Relaxed structures: Cu(111) on VC(001) (rock salt structure)

The metal film is strained to fit the substrate, and the learned potential PET-MAD placed it. DFT then relaxed the substrate's upper half and the film's two nearest planes, with the rest of the film rigid.

The substrate's slab alone (40 C and 40 V atoms), relaxed in r2SCAN+rVV10:
80
Lattice="2.9262 8.7786 0 -8.7786 2.9262 0 0 0 25.5758" pbc="T T F"
C -4.39 1.463 5.5
C -1.464 1.463 5.5
C -7.316 4.389 5.5
C -4.39 4.389 5.5
C -1.464 4.389 5.5
C 1.462 4.389 5.5
C -4.39 7.315 5.5
C -1.464 7.315 5.5
C 1.462 7.315 5.5
C -4.39 10.241 5.5
V 0 0 5.676
V -5.853 2.926 5.676
V -2.927 2.926 5.676
V 0 2.926 5.676
V -5.853 5.852 5.676
V -2.927 5.852 5.676
V 0 5.852 5.676
V -5.853 8.778 5.676
V -2.927 8.778 5.676
V 0 8.778 5.676
C 0 0 7.616
V -4.389 1.463 7.617
V -1.463 1.463 7.617
C -5.852 2.926 7.616
C -2.926 2.926 7.616
C 0 2.926 7.616
V -7.316 4.389 7.617
V -4.389 4.389 7.617
V -1.463 4.389 7.617
V 1.463 4.389 7.617
C -5.852 5.852 7.616
C -2.926 5.853 7.616
C 0 5.853 7.616
V -4.389 7.316 7.617
V -1.463 7.316 7.617
V 1.463 7.316 7.617
C -5.852 8.779 7.616
C -2.926 8.779 7.616
C 0 8.779 7.616
V -4.389 10.242 7.617
V 0.001 0.001 9.633
V -5.852 2.927 9.633
V -2.926 2.927 9.633
V 0.001 2.927 9.633
V -5.852 5.853 9.633
V -2.926 5.853 9.633
V 0.001 5.853 9.633
V -5.852 8.779 9.633
V -2.926 8.779 9.633
V 0.001 8.779 9.633
C -4.389 1.464 9.717
C -1.462 1.464 9.717
C -7.315 4.39 9.717
C -4.389 4.39 9.717
C -1.463 4.39 9.717
C 1.464 4.39 9.717
C -4.389 7.316 9.717
C -1.463 7.316 9.717
C 1.464 7.316 9.717
C -4.389 10.242 9.717
V -4.389 1.464 11.629
V -1.462 1.464 11.629
V -7.315 4.39 11.629
V -4.389 4.39 11.629
V -1.462 4.39 11.629
V 1.464 4.39 11.629
V -4.389 7.316 11.629
V -1.462 7.316 11.629
V 1.464 7.316 11.629
V -4.389 10.242 11.629
C 0.001 0.001 11.796
C -5.852 2.927 11.796
C -2.926 2.927 11.796
C 0.001 2.927 11.796
C -5.852 5.853 11.796
C -2.926 5.853 11.796
C 0.001 5.853 11.796
C -5.852 8.779 11.796
C -2.926 8.779 11.796
C 0.001 8.779 11.796

The strained film alone (60 Cu atoms), relaxed in r2SCAN+rVV10:
60
Lattice="2.9262 8.7786 0 -8.7786 2.9262 0 0 0 25.5758" pbc="T T F"
Cu -1.886 1.039 14.177
Cu 0.455 2.209 14.177
Cu -4.032 2.404 14.177
Cu -1.691 3.575 14.177
Cu -6.178 3.77 14.177
Cu 0.65 4.745 14.177
Cu -3.837 4.94 14.177
Cu -1.496 6.111 14.177
Cu -5.983 6.306 14.177
Cu 0.845 7.281 14.177
Cu -3.642 7.476 14.177
Cu -1.301 8.647 14.177
Cu -5.788 8.842 14.177
Cu -3.447 10.012 14.177
Cu -5.592 11.378 14.177
Cu -1.028 2.249 16.185
Cu -5.515 2.444 16.185
Cu -3.174 3.614 16.185
Cu -7.661 3.809 16.185
Cu -0.833 4.785 16.185
Cu -5.32 4.98 16.185
Cu 1.508 5.955 16.185
Cu -2.979 6.15 16.185
Cu -7.466 6.345 16.185
Cu -0.638 7.321 16.185
Cu -5.125 7.516 16.185
Cu 1.703 8.491 16.185
Cu -2.784 8.686 16.185
Cu -0.443 9.857 16.185
Cu -4.93 10.052 16.185
Cu -0.368 0.927 18.209
Cu -2.514 2.293 18.209
Cu -7.001 2.488 18.209
Cu -0.173 3.464 18.209
Cu -4.66 3.659 18.209
Cu -2.319 4.829 18.209
Cu -6.806 5.024 18.209
Cu 0.022 6 18.209
Cu -4.465 6.195 18.209
Cu 2.363 7.17 18.209
Cu -2.124 7.365 18.209
Cu -6.61 7.56 18.209
Cu 0.217 8.536 18.209
Cu -4.269 8.731 18.209
Cu -1.929 9.901 18.209
Cu -1.863 0.993 20.265
Cu 0.477 2.163 20.265
Cu -4.009 2.358 20.265
Cu -1.668 3.529 20.265
Cu -6.155 3.724 20.265
Cu 0.673 4.699 20.265
Cu -3.814 4.894 20.265
Cu -1.473 6.065 20.265
Cu -5.96 6.26 20.265
Cu 0.868 7.235 20.265
Cu -3.619 7.43 20.265
Cu -1.278 8.601 20.265
Cu -5.765 8.796 20.265
Cu -3.424 9.966 20.265
Cu -5.57 11.332 20.265
